Relaxed structures: P42/mnm MgF2(110) on P63/mmc LiNbO2(0001)

3 cells of MgF2(110) on 8 of LiNbO2(0001), with [001] along [2-1-10]; the film is strained by +3.1% and −4.3% in the plane and +1.2% along its normal. The learned potential PET-MAD placed the film on the substrate, for up to three pairs of terminations. DFT then relaxed up to 6 Å on each side of the interface, with the rest of the substrate held and the rest of the film rigid, and the same atoms of each slab alone.

The interface (72 F, 32 Li, 36 Mg, 32 Nb and 64 O atoms), relaxed in r2SCAN+rVV10:
236
Lattice="-1.4481 2.5081 0 -17.3769 -10.0325 0 0 0 53.76" pbc="T T F"
Li -18.781 -7.502 6.6
Li -14.437 -4.994 6.6
Li -10.092 -2.486 6.6
Li -5.748 0.023 6.6
O -14.451 -6.673 7.434
O -10.107 -4.164 7.434
O -5.763 -1.656 7.434
O -1.418 0.852 7.434
O -17.396 -6.701 7.507
O -13.051 -4.193 7.507
O -8.707 -1.685 7.507
O -4.363 0.823 7.507
Nb -17.364 -8.356 8.82
Nb -15.939 -5.859 8.758
Nb -13.02 -5.847 8.82
Nb -11.595 -3.351 8.758
Nb -8.675 -3.339 8.82
Nb -7.25 -0.843 8.758
Nb -4.331 -0.831 8.82
Nb -2.906 1.665 8.758
O -17.36 -6.68 10.132
O -14.492 -6.695 10.097
O -13.016 -4.172 10.132
O -10.148 -4.187 10.097
O -8.672 -1.664 10.132
O -5.804 -1.679 10.097
O -4.328 0.844 10.132
O -1.46 0.829 10.097
Li -15.916 -7.519 11.364
Li -14.48 -5.022 11.371
Li -11.572 -5.011 11.364
Li -10.136 -2.514 11.371
Li -7.228 -2.503 11.364
Li -5.792 -0.006 11.371
Li -2.883 0.005 11.364
Li -1.448 2.502 11.371
O -17.377 -8.361 12.635
O -14.481 -8.36 12.635
O -13.033 -5.852 12.635
O -10.137 -5.852 12.635
O -8.688 -3.344 12.635
O -5.792 -3.344 12.635
O -4.344 -0.836 12.635
O -1.448 -0.836 12.635
Nb -15.929 -9.197 13.959
Nb -14.481 -6.688 13.959
Nb -11.585 -6.688 13.959
Nb -10.136 -4.18 13.959
Nb -7.24 -4.18 13.959
Nb -5.792 -1.672 13.959
Nb -2.896 -1.672 13.959
Nb -1.448 0.836 13.959
O -17.377 -8.361 15.282
O -14.481 -8.36 15.282
O -13.033 -5.852 15.282
O -10.137 -5.852 15.282
O -8.688 -3.344 15.282
O -5.792 -3.344 15.282
O -4.344 -0.836 15.282
O -1.448 -0.836 15.282
Li -15.929 -7.524 16.55
Li -13.033 -7.524 16.55
Li -11.585 -5.016 16.55
Li -8.688 -5.016 16.55
Li -7.24 -2.508 16.55
Li -4.344 -2.508 16.55
Li -2.896 0 16.55
Li 0 0 16.55
O -15.929 -9.197 17.818
O -14.481 -6.688 17.818
O -11.585 -6.688 17.818
O -10.136 -4.18 17.818
O -7.24 -4.18 17.818
O -5.792 -1.672 17.818
O -2.896 -1.672 17.818
O -1.448 0.836 17.818
Nb -17.377 -8.361 19.142
Nb -14.481 -8.36 19.142
Nb -13.033 -5.852 19.142
Nb -10.137 -5.852 19.142
Nb -8.688 -3.344 19.142
Nb -5.792 -3.344 19.142
Nb -4.344 -0.836 19.142
Nb -1.448 -0.836 19.142
O -15.929 -9.197 20.465
O -14.481 -6.688 20.465
O -11.585 -6.688 20.465
O -10.136 -4.18 20.465
O -7.24 -4.18 20.465
O -5.792 -1.672 20.465
O -2.896 -1.672 20.465
O -1.448 0.836 20.465
Li -8.699 -5.008 21.696
Li -7.233 -2.491 21.707
Li -4.341 -2.493 21.723
Li -15.924 -7.5 21.772
Li -13.042 -7.509 21.781
Li -11.617 -5.017 21.755
Li -2.881 0.024 21.755
Li -0.012 0.013 21.784
O -8.693 -3.322 22.93
O -10.172 -5.842 22.994
O -5.788 -3.318 22.966
O -4.347 -0.81 22.978
O -17.41 -8.34 23.065
O -14.488 -8.324 23.057
O -13.039 -5.82 23.064
O -1.438 -0.795 23.07
Nb -7.253 -4.162 24.251
Nb -10.128 -4.146 24.258
Nb -2.919 -1.654 24.31
Nb -5.796 -1.649 24.299
Nb -15.952 -9.168 24.366
Nb -11.588 -6.654 24.399
Nb -14.475 -6.643 24.389
Nb -1.462 0.866 24.43
O -13.024 -5.809 25.622
O -10.053 -5.767 25.635
O -5.845 -3.351 25.595
O -8.688 -3.318 25.573
O -4.37 -0.823 25.561
O -17.354 -8.305 25.673
O -14.524 -8.334 25.683
O -1.543 -0.848 25.727
Li -7.219 -2.479 26.573
Li -15.906 -7.437 26.686
Li -3.11 -0.042 26.708
Li -10.116 -4.092 26.768
F -3.88 -0.074 28.448
F -15.718 -6.934 28.473
F -9.911 -3.544 28.509
F -10.946 -5.813 29.63
F -16.684 -9.135 29.712
Mg -14.907 -8.132 29.705
F -13.16 -7.097 29.659
Mg -3.322 -1.42 29.69
F -1.506 -0.367 29.672
Mg -12.766 -5.194 29.815
Mg -9.12 -4.758 29.77
F -5.065 -2.4 29.809
Mg -6.959 -1.818 29.817
F -7.408 -3.752 29.936
Mg -1.145 1.512 29.863
F -15.616 -6.856 31.072
F -9.964 -3.568 31.108
F -3.98 -0.12 31.064
F -12.758 -5.171 31.76
F -6.926 -1.799 31.799
F -1.145 1.533 31.79
F -16.065 -8.76 33.076
F -13.754 -7.425 33.077
Mg -15.634 -6.838 33.066
Mg -12.016 -6.413 33.1
F -10.293 -5.421 33.115
F -7.978 -4.083 33.071
Mg -9.851 -3.492 33.079
Mg -6.222 -3.064 33.088
F -4.469 -2.059 33.081
F -2.161 -0.727 33.089
Mg -4.05 -0.145 33.053
Mg -0.438 0.271 33.112
F -12.743 -5.159 34.4
F -6.951 -1.815 34.4
F -1.159 1.529 34.4
F -15.637 -6.829 35.067
F -9.845 -3.485 35.067
F -4.053 -0.141 35.067
F -16.655 -9.091 36.374
Mg -14.914 -8.083 36.375
F -13.172 -7.074 36.377
F -10.863 -5.747 36.374
Mg -12.742 -5.156 36.375
Mg -9.121 -4.739 36.375
F -7.38 -3.729 36.377
F -5.071 -2.403 36.374
Mg -6.95 -1.812 36.375
Mg -3.329 -1.395 36.375
F -1.588 -0.385 36.377
Mg -1.158 1.533 36.375
F -15.639 -6.831 37.683
F -9.847 -3.487 37.683
F -4.055 -0.143 37.683
F -12.741 -5.157 38.351
F -6.949 -1.813 38.351
F -1.157 1.531 38.351
F -16.069 -8.746 39.661
F -13.759 -7.419 39.657
Mg -15.638 -6.828 39.658
Mg -12.017 -6.411 39.658
F -10.276 -5.401 39.661
F -7.967 -4.075 39.657
Mg -9.846 -3.484 39.658
Mg -6.225 -3.067 39.658
F -4.484 -2.057 39.661
F -2.174 -0.731 39.657
Mg -4.054 -0.14 39.658
Mg -0.433 0.277 39.658
F -12.743 -5.159 40.966
F -6.951 -1.815 40.966
F -1.159 1.529 40.966
F -15.637 -6.829 41.634
F -9.845 -3.485 41.634
F -4.053 -0.141 41.634
Mg -14.913 -8.083 42.913
Mg -9.12 -4.739 42.913
Mg -3.328 -1.395 42.913
F -16.649 -9.086 42.96
F -13.175 -7.08 42.962
F -10.857 -5.742 42.96
Mg -12.741 -5.156 42.993
F -7.383 -3.735 42.962
F -5.065 -2.397 42.96
Mg -6.949 -1.812 42.993
F -1.59 -0.391 42.962
Mg -1.157 1.532 42.993
F -15.639 -6.831 44.232
F -9.847 -3.487 44.232
F -4.055 -0.143 44.232
F -12.742 -5.155 44.979
F -6.95 -1.811 44.979
F -1.157 1.533 44.979
Mg -15.638 -6.83 46.147
Mg -9.845 -3.486 46.147
Mg -4.053 -0.141 46.147
F -16.009 -8.718 46.362
F -13.815 -7.45 46.365
Mg -12.018 -6.409 46.392
F -10.217 -5.374 46.362
F -8.023 -4.106 46.365
Mg -6.226 -3.065 46.392
F -4.425 -2.029 46.362
F -2.23 -0.762 46.365
Mg -0.434 0.279 46.392
F -12.742 -5.155 47.583
F -6.95 -1.81 47.583
F -1.158 1.534 47.583

The strained slab of P42/mnm MgF2(110) alone (72 F and 36 Mg atoms), relaxed in r2SCAN+rVV10:
108
Lattice="-1.4481 2.5081 0 -17.3769 -10.0325 0 0 0 33.6" pbc="T T F"
F -15.598 -6.233 7.237
F -9.806 -2.889 7.237
F -4.013 0.455 7.237
Mg -14.873 -7.487 8.413
Mg -9.081 -4.143 8.413
Mg -3.288 -0.799 8.413
F -16.672 -8.526 8.464
F -13.074 -6.449 8.462
F -10.88 -5.182 8.464
F -7.281 -3.105 8.462
F -5.088 -1.838 8.464
F -1.489 0.239 8.462
Mg -18.493 -7.906 8.663
Mg -12.701 -4.561 8.663
Mg -6.909 -1.217 8.663
F -15.596 -6.233 9.841
F -9.805 -2.889 9.841
F -4.012 0.456 9.841
F -18.495 -7.907 10.583
F -12.703 -4.563 10.583
F -6.91 -1.219 10.583
Mg -15.598 -6.234 11.822
Mg -9.806 -2.89 11.822
Mg -4.013 0.454 11.822
Mg -17.77 -9.161 11.9
F -16.034 -8.158 11.861
F -13.715 -6.819 11.861
Mg -11.978 -5.817 11.9
F -10.241 -4.814 11.861
F -7.923 -3.475 11.862
Mg -6.186 -2.472 11.9
F -4.449 -1.47 11.861
F -2.13 -0.131 11.861
F -18.495 -7.907 13.183
F -12.703 -4.563 13.183
F -6.911 -1.219 13.183
F -15.597 -6.233 13.851
F -9.805 -2.889 13.851
F -4.013 0.455 13.851
F -16.615 -8.495 15.157
Mg -18.495 -7.904 15.158
Mg -14.873 -7.487 15.158
F -13.132 -6.478 15.161
F -10.823 -5.151 15.157
Mg -12.702 -4.56 15.158
Mg -9.081 -4.143 15.158
F -7.34 -3.133 15.161
F -5.03 -1.807 15.157
Mg -6.91 -1.216 15.158
Mg -3.289 -0.799 15.158
F -1.548 0.211 15.161
F -15.599 -6.235 16.466
F -9.807 -2.891 16.466
F -4.015 0.453 16.466
F -18.494 -7.905 17.134
F -12.701 -4.561 17.134
F -6.909 -1.217 17.134
Mg -17.77 -9.16 18.442
F -16.029 -8.15 18.444
F -13.719 -6.823 18.44
Mg -15.598 -6.232 18.442
Mg -11.977 -5.815 18.442
F -10.236 -4.806 18.444
F -7.927 -3.479 18.44
Mg -9.806 -2.888 18.442
Mg -6.185 -2.471 18.442
F -4.444 -1.461 18.444
F -2.134 -0.135 18.44
Mg -4.014 0.456 18.442
F -18.495 -7.907 19.75
F -12.703 -4.563 19.75
F -6.911 -1.219 19.75
F -15.597 -6.233 20.417
F -9.805 -2.889 20.417
F -4.013 0.455 20.417
F -16.609 -8.49 21.743
Mg -14.873 -7.487 21.696
F -13.135 -6.484 21.746
F -10.817 -5.146 21.743
Mg -9.08 -4.143 21.696
F -7.343 -3.14 21.746
F -5.025 -1.802 21.743
Mg -3.288 -0.799 21.696
F -1.55 0.205 21.746
Mg -18.493 -7.905 21.776
Mg -12.701 -4.56 21.776
Mg -6.909 -1.216 21.776
F -15.599 -6.236 23.015
F -9.807 -2.891 23.015
F -4.015 0.453 23.015
F -18.494 -7.904 23.762
F -12.702 -4.559 23.762
F -6.91 -1.215 23.762
Mg -15.598 -6.234 24.93
Mg -9.805 -2.89 24.93
Mg -4.013 0.454 24.93
F -15.969 -8.122 25.145
F -13.775 -6.854 25.148
F -10.177 -4.778 25.145
F -7.982 -3.51 25.148
F -4.385 -1.434 25.145
F -2.19 -0.166 25.148
Mg -17.77 -9.157 25.176
Mg -11.978 -5.813 25.176
Mg -6.186 -2.469 25.176
F -18.495 -7.903 26.367
F -12.702 -4.559 26.367
F -6.91 -1.215 26.367
